Relaxed surfaces of HoCoC (P42/mmc)

Miller indices refer to the conventional cell with roughly a = 3.6 Å, c = 6.8 Å. A slab's termination, or an adsorbate's site, needn't be the most stable one. Unless it was free, the lattice is the bulk crystal's, which may come from another functional.

A (101) slab with H2O added as an adsorbate (32 C, 32 Co, 2 H, 32 Ho and 1 O atoms, net moment 0.5 μB), relaxed in r2SCAN with the first 50 atoms held:
99
Lattice="8.5454 0 0 2.4153 13.1132 0 0 0 28.1377" pbc="T T F"
Co 1.593 3.396 6.966
Co 9.178 5.554 7.017
Ho 6.888 3.21 7.347
Ho 5.131 6.39 7.404
Ho 3.742 9.721 7.369
Ho 10.807 13.006 7.408
C 2.677 5.236 7.586
C 7.47 5.499 7.842
C 0.516 2.217 7.887
Co 3.807 3.777 7.928
Co 2.195 7.045 7.917
C 5.768 8.654 7.939
C 4.752 2.224 8.015
C 1.625 8.76 8.032
C 4.311 11.968 7.979
C 8.683 12.042 8.072
Co 5.555 0.6 8.166
Co 9.445 10.404 8.222
Ho 7.984 7.79 8.72
Ho 6.505 11.009 8.723
Ho 2.634 1.143 8.789
Ho 0.853 4.372 9.242
Co 8.205 1.791 9.51
Co 6.598 5.142 9.481
Co 5.056 8.341 9.596
Co 3.6 11.652 9.658
Ho 5.322 2.491 10.41
Ho 3.711 5.733 10.444
Ho 2.229 9.027 10.429
Ho 9.252 12.307 10.472
C 5.912 4.777 11.12
Co 7.883 9.679 11.111
C 3.182 1.489 11.221
C 7.5 1.502 11.154
C 4.332 8.01 11.241
C 8.636 8.021 11.15
C 7.084 11.302 11.162
Co 6.344 12.95 11.171
Co 9.417 6.399 11.335
C 2.854 11.315 11.288
Co 2.45 3.129 11.354
C 1.684 4.77 11.418
Ho 6.508 7.033 11.893
Ho 1.063 0.501 12.03
Ho 4.979 10.301 12.009
Ho 8.03 3.746 12.128
Co 6.714 1.15 12.769
Co 5.173 4.436 12.771
Co 3.605 7.658 12.867
Co 2.064 10.943 12.869
Ho 9.295 8.345 13.51
Ho 3.802 1.79 13.626
Ho 7.717 11.594 13.609
Ho 2.271 5.061 13.744
C 7.093 7.314 14.222
Co 7.907 5.691 14.29
Co 6.329 8.96 14.292
C 5.927 0.779 14.353
C 4.451 4.088 14.392
C 5.598 10.602 14.419
C 1.696 0.787 14.473
Co 0.9 2.414 14.511
C 8.684 4.07 14.482
C 2.871 7.313 14.519
C 9.825 10.589 14.484
Co 4.853 12.254 14.464
Ho 6.546 3.067 15.217
Ho 5.068 6.356 15.224
Ho 3.457 9.6 15.228
Ho 10.489 12.895 15.166
Co 5.193 0.446 15.997
Co 3.711 3.742 16.025
Co 9.125 10.294 16.13
Co 2.193 6.941 16.162
Ho 7.945 7.698 16.392
Ho 2.272 1.068 16.913
Ho 9.332 4.292 16.911
Ho 6.148 10.939 16.85
Co 7.835 1.657 17.425
Co 3.218 11.477 17.481
C 0.085 0.034 17.573
C 7.145 3.319 17.606
C 2.97 3.393 17.649
C 4.035 9.856 17.63
C 4.463 0.126 17.67
Co 6.62 5.042 17.715
Co 4.975 8.3 17.71
C 1.336 6.566 17.815
C 8.267 9.858 17.75
C 6.088 6.823 18.001
Ho 8.923 12.187 18.243
Ho 5.007 2.4 18.328
Ho 3.657 5.623 18.304
Ho 1.896 8.857 18.299
Co 8.162 6.533 18.632
Co 7.204 8.675 18.675
H 5.804 4.659 19.521
O 4.982 4.294 20.06
H 5.175 4.443 20.994

A (101) slab with NH3 added as an adsorbate (32 C, 32 Co, 3 H, 32 Ho and 1 N atoms, net moment 0.6 μB), relaxed in r2SCAN with the first 50 atoms held:
100
Lattice="8.5454 0 0 2.4153 13.1132 0 0 0 28.1377" pbc="T T F"
Co 1.593 3.396 6.966
Co 9.178 5.554 7.017
Ho 6.888 3.21 7.347
Ho 5.131 6.39 7.404
Ho 3.742 9.721 7.369
Ho 10.807 13.006 7.408
C 2.677 5.236 7.586
C 7.47 5.499 7.842
C 0.516 2.217 7.887
Co 3.807 3.777 7.928
Co 2.195 7.045 7.917
C 5.768 8.654 7.939
C 4.752 2.224 8.015
C 1.625 8.76 8.032
C 4.311 11.968 7.979
C 8.683 12.042 8.072
Co 5.555 0.6 8.166
Co 9.445 10.404 8.222
Ho 7.984 7.79 8.72
Ho 6.505 11.009 8.723
Ho 2.634 1.143 8.789
Ho 0.853 4.372 9.242
Co 8.205 1.791 9.51
Co 6.598 5.142 9.481
Co 5.056 8.341 9.596
Co 3.6 11.652 9.658
Ho 5.322 2.491 10.41
Ho 3.711 5.733 10.444
Ho 2.229 9.027 10.429
Ho 9.252 12.307 10.472
C 5.912 4.777 11.12
Co 7.883 9.679 11.111
C 3.182 1.489 11.221
C 7.5 1.502 11.154
C 4.332 8.01 11.241
C 8.636 8.021 11.15
C 7.084 11.302 11.162
Co 6.344 12.95 11.171
Co 9.417 6.399 11.335
C 2.854 11.315 11.288
Co 2.45 3.129 11.354
C 1.684 4.77 11.418
Ho 6.508 7.033 11.893
Ho 1.063 0.501 12.03
Ho 4.979 10.301 12.009
Ho 8.03 3.746 12.128
Co 6.714 1.15 12.769
Co 5.173 4.436 12.771
Co 3.605 7.658 12.867
Co 2.064 10.943 12.869
Ho 3.793 1.774 13.624
Ho 9.258 8.332 13.565
Ho 7.713 11.594 13.598
Ho 2.251 5.051 13.742
C 5.923 0.773 14.347
Co 7.895 5.69 14.339
C 7.097 7.315 14.286
C 4.422 4.058 14.384
Co 6.331 8.956 14.362
C 5.598 10.603 14.422
C 1.679 0.78 14.466
Co 0.887 2.407 14.515
C 8.672 4.063 14.489
C 2.845 7.321 14.485
C 9.82 10.583 14.459
Co 4.836 12.246 14.458
Ho 6.533 3.061 15.209
Ho 5.023 6.332 15.198
Ho 3.46 9.607 15.226
Ho 10.476 12.889 15.165
Co 5.181 0.438 15.98
Co 3.668 3.691 16.009
Co 2.116 6.977 16.088
Co 9.106 10.268 16.082
Ho 7.785 7.578 16.59
Ho 6.169 10.959 16.843
Ho 2.258 1.059 16.902
Ho 9.276 4.283 16.912
Co 7.851 1.671 17.432
Co 3.239 11.504 17.465
C 0.09 0.046 17.565
C 7.116 3.315 17.611
Co 6.403 4.991 17.606
C 4.466 0.11 17.661
C 2.931 3.391 17.673
C 1.315 6.625 17.721
C 5.695 6.661 17.683
Co 4.983 8.33 17.676
C 4.082 9.92 17.653
C 8.299 9.905 17.711
Ho 3.521 5.626 18.207
Ho 8.935 12.195 18.235
Ho 4.994 2.365 18.254
Ho 1.925 8.911 18.266
Co 7.495 8.834 18.894
Co 8.676 6.683 19.074
H 6.666 5.874 20.217
N 7.613 5.874 20.6
H 7.868 4.899 20.733
H 7.621 6.343 21.498

A (101) slab (32 C, 32 Co and 32 Ho atoms, net moment 1.1 μB), relaxed in r2SCAN with the first 50 atoms held:
96
Lattice="8.5454 0 0 2.4153 13.1132 0 0 0 28.1377" pbc="T T F"
Co 1.593 3.396 6.966
Co 9.178 5.554 7.017
Ho 6.888 3.21 7.347
Ho 5.131 6.39 7.404
Ho 3.742 9.721 7.369
Ho 10.807 13.006 7.408
C 2.677 5.236 7.586
C 7.47 5.499 7.842
C 0.516 2.217 7.887
Co 3.807 3.777 7.928
Co 2.195 7.045 7.917
C 5.768 8.654 7.939
C 4.752 2.224 8.015
C 1.625 8.76 8.032
C 4.311 11.968 7.979
C 8.683 12.042 8.072
Co 5.555 0.6 8.166
Co 9.445 10.404 8.222
Ho 7.984 7.79 8.72
Ho 6.505 11.009 8.723
Ho 2.634 1.143 8.789
Ho 0.853 4.372 9.242
Co 8.205 1.791 9.51
Co 6.598 5.142 9.481
Co 5.056 8.341 9.596
Co 3.6 11.652 9.658
Ho 5.322 2.491 10.41
Ho 3.711 5.733 10.444
Ho 2.229 9.027 10.429
Ho 9.252 12.307 10.472
C 5.912 4.777 11.12
Co 7.883 9.679 11.111
C 3.182 1.489 11.221
C 7.5 1.502 11.154
C 4.332 8.01 11.241
C 8.636 8.021 11.15
C 7.084 11.302 11.162
Co 6.344 12.95 11.171
Co 9.417 6.399 11.335
C 2.854 11.315 11.288
Co 2.45 3.129 11.354
C 1.684 4.77 11.418
Ho 6.508 7.033 11.893
Ho 1.063 0.501 12.03
Ho 4.979 10.301 12.009
Ho 8.03 3.746 12.128
Co 6.714 1.15 12.769
Co 5.173 4.436 12.771
Co 3.605 7.658 12.867
Co 2.064 10.943 12.869
Ho 9.294 8.347 13.509
Ho 3.8 1.792 13.628
Ho 7.716 11.593 13.608
Ho 2.27 5.06 13.745
C 7.095 7.322 14.22
C 5.925 0.779 14.35
Co 7.908 5.694 14.301
Co 6.328 8.964 14.284
C 4.446 4.083 14.396
C 5.596 10.604 14.417
C 1.694 0.79 14.476
Co 0.896 2.414 14.527
C 8.688 4.072 14.488
C 2.867 7.316 14.518
C 9.824 10.59 14.484
Co 4.849 12.256 14.467
Ho 6.55 3.066 15.209
Ho 5.067 6.36 15.194
Ho 3.456 9.601 15.228
Ho 10.487 12.899 15.165
Co 5.179 0.442 15.981
Co 3.723 3.75 16.041
Co 9.12 10.3 16.128
Co 2.181 6.95 16.157
Ho 7.928 7.718 16.395
Ho 6.145 10.948 16.848
Ho 2.273 1.082 16.914
Ho 0.795 4.302 16.918
Co 7.878 1.688 17.415
Co 3.225 11.493 17.473
C 0.095 0.051 17.565
C 7.153 3.332 17.606
C 4.028 9.869 17.625
C 4.467 0.123 17.658
C 3.011 3.438 17.699
Co 6.583 5.048 17.725
Co 4.973 8.315 17.711
C 8.264 9.875 17.749
C 1.309 6.592 17.796
C 6.103 6.859 18.056
Ho 3.649 5.702 18.234
Ho 8.932 12.2 18.229
Ho 5.036 2.371 18.269
Ho 1.891 8.881 18.291
Co 8.146 6.539 18.621
Co 7.185 8.696 18.668
